Relaxed surfaces of Cr9Cd3S15As (Pm)

Miller indices refer to the conventional cell with roughly a = 7.2 Å, b = 7.2 Å, c = 10.3 Å, beta = 90.1°. A slab's termination, or an adsorbate's site, needn't be the most stable one. Unless it was free, the lattice is the bulk crystal's, which may come from another functional.

A (001) slab (2 As, 6 Cd, 18 Cr and 30 S atoms, net moment 54 μB), relaxed in r2SCAN with the first 28 atoms held:
56
Lattice="7.2514 0 0 0 7.3178 0 0 0 33.499" pbc="T T F"
S 1.985 3.659 12.273
S 5.171 3.659 12.271
S 1.97 0 12.435
As 5.352 0 12.375
Cr 3.607 1.845 12.355
Cr 3.607 5.473 12.355
Cd 7.209 3.659 13.692
S 3.637 1.584 14.756
S 3.637 5.734 14.756
Cr 1.811 0 14.911
Cr 5.469 0 14.919
S 0.011 1.606 15.105
S 0.011 5.712 15.105
Cd 3.625 3.659 16.171
S 1.603 0 17.328
S 5.681 0 17.362
Cr 0.009 1.816 17.501
Cr 0.009 5.502 17.501
S 1.582 3.659 17.633
S 5.679 3.659 17.63
Cd 3.643 0 18.762
S 7.249 2.016 19.982
Cr 1.801 3.659 20.036
Cr 5.437 3.659 20.03
S 7.249 5.302 19.982
S 3.615 2.084 20.116
S 3.615 5.234 20.116
Cr 0.113 0 21.162
S 5.785 0 7.232
S 1.455 0 7.292
S 1.553 3.659 7.547
S 5.667 3.659 7.55
Cr 7.243 1.824 7.691
Cr 7.243 5.494 7.691
Cd 3.64 0 8.403
Cr 1.826 3.659 9.89
Cr 5.371 3.659 9.886
S 3.601 2.051 9.979
S 7.224 2.058 9.985
S 3.601 5.267 9.979
S 7.224 5.26 9.985
Cr 0.097 0 11.024
S 5.179 3.659 22.41
As 5.366 0 22.48
Cr 3.652 1.831 22.504
S 1.983 3.659 22.483
Cr 3.652 5.487 22.504
S 2.053 0 22.551
Cd 7.082 3.659 23.914
Cr 1.918 0 24.869
Cr 5.685 0 24.963
S 3.74 1.569 24.976
S 3.74 5.749 24.976
Cd 2.409 3.659 25.34
S 0.223 1.597 25.383
S 0.223 5.72 25.383

A (100) slab (2 As, 6 Cd, 18 Cr and 30 S atoms, net moment 54 μB), relaxed in r2SCAN with the first 28 atoms held:
56
Lattice="7.3178 0 0 0 10.1378 0 0 0 27.2652" pbc="T T F"
S 2.016 1.282 10.824
S 5.302 1.282 10.824
Cr 1.816 3.763 10.839
Cr 5.502 3.763 10.839
S 1.606 6.159 10.845
S 5.712 6.159 10.845
Cd 3.659 7.572 10.794
Cr 0 0.102 10.938
S 3.659 3.628 12.412
S 0 3.934 12.433
Cr 3.659 1.225 12.627
Cr 0 6.35 12.646
S 0 8.826 12.809
S 3.659 8.987 12.824
S 2.084 1.142 14.441
S 5.234 1.142 14.441
Cr 1.845 8.903 14.445
Cr 5.473 8.903 14.445
Cd 0 2.496 14.472
Cd 3.659 5.087 14.458
S 1.584 6.502 14.471
S 5.734 6.502 14.471
S 3.659 8.985 16.01
As 0 8.88 16.19
Cr 3.659 1.225 16.263
Cr 0 6.337 16.304
S 3.659 3.625 16.509
S 0 3.893 16.511
S 2.125 1.02 7.033
S 5.192 1.02 7.033
S 1.552 6.591 7.131
S 5.766 6.591 7.131
Cr 1.805 8.882 7.436
Cr 5.513 8.882 7.436
Cd 3.659 5.568 7.727
Cd 0 1.849 7.827
S 3.659 9.005 8.776
Cr 3.659 1.231 8.898
Cr 0 6.31 8.971
As 0 8.837 9.044
S 3.659 3.619 9.239
S 0 3.886 9.234
S 1.913 1.313 17.997
S 5.405 1.313 17.997
S 1.719 6.182 18.017
S 5.598 6.182 18.017
Cr 1.826 3.779 18.135
Cr 5.492 3.779 18.135
Cr 0 10.046 18.296
Cd 3.659 7.946 18.379
Cr 3.659 1.23 19.491
Cr 0 6.28 19.501
S 3.659 3.559 19.721
S 0 3.975 19.754
S 0 8.514 19.865
S 3.659 9.372 20.379

A (010) slab (2 As, 6 Cd, 18 Cr and 30 S atoms, net moment 54 μB), relaxed in r2SCAN with the first 28 atoms held:
56
Lattice="7.2514 0 0 0.0163 10.1378 0 0 0 27.4408" pbc="T T F"
As 5.352 1.249 10.849
S 1.97 1.309 10.849
Cr 1.811 3.785 10.849
Cr 5.469 3.792 10.849
S 1.603 6.202 10.849
S 5.681 6.236 10.849
Cd 3.643 7.636 10.849
Cr 0.113 10.036 10.849
S 3.637 3.63 12.433
S 0.011 3.978 12.454
Cr 3.607 1.229 12.694
Cr 7.26 6.375 12.665
S 7.249 8.856 12.865
S 3.615 8.99 12.933
S 1.985 1.147 14.508
S 5.171 1.145 14.508
Cd 7.209 2.566 14.508
Cd 3.625 5.045 14.508
S 1.582 6.507 14.508
S 5.679 6.504 14.508
Cr 1.801 8.91 14.508
Cr 5.437 8.904 14.508
S 3.615 8.99 16.082
S 7.249 8.856 16.15
Cr 3.607 1.229 16.322
Cr 7.26 6.375 16.351
S 3.637 3.63 16.583
S 0.011 3.978 16.561
S 1.982 1.025 7.04
S 5.08 1.015 6.997
S 1.523 6.604 7.108
S 5.694 6.594 7.135
Cr 1.752 8.897 7.443
Cr 5.427 8.888 7.425
Cd 7.143 1.982 7.794
Cd 3.599 5.562 7.762
S 3.592 9.012 8.787
Cr 3.59 1.233 8.894
S 7.214 8.836 8.896
Cr 7.252 6.365 8.969
S 0.012 3.976 9.23
S 3.637 3.614 9.254
S 1.878 1.383 18.002
S 5.518 6.189 18.038
As 5.47 1.198 18.065
S 1.698 6.276 18.115
Cr 5.419 3.771 18.231
Cr 1.795 3.852 18.191
Cr 0.18 9.861 18.31
Cd 3.765 8.068 18.513
Cr 3.605 1.363 19.506
Cr 7.198 6.364 19.569
S 3.573 3.628 19.828
S 7.236 4.048 19.818
S 6.736 8.556 19.968
S 3.219 9.561 20.416
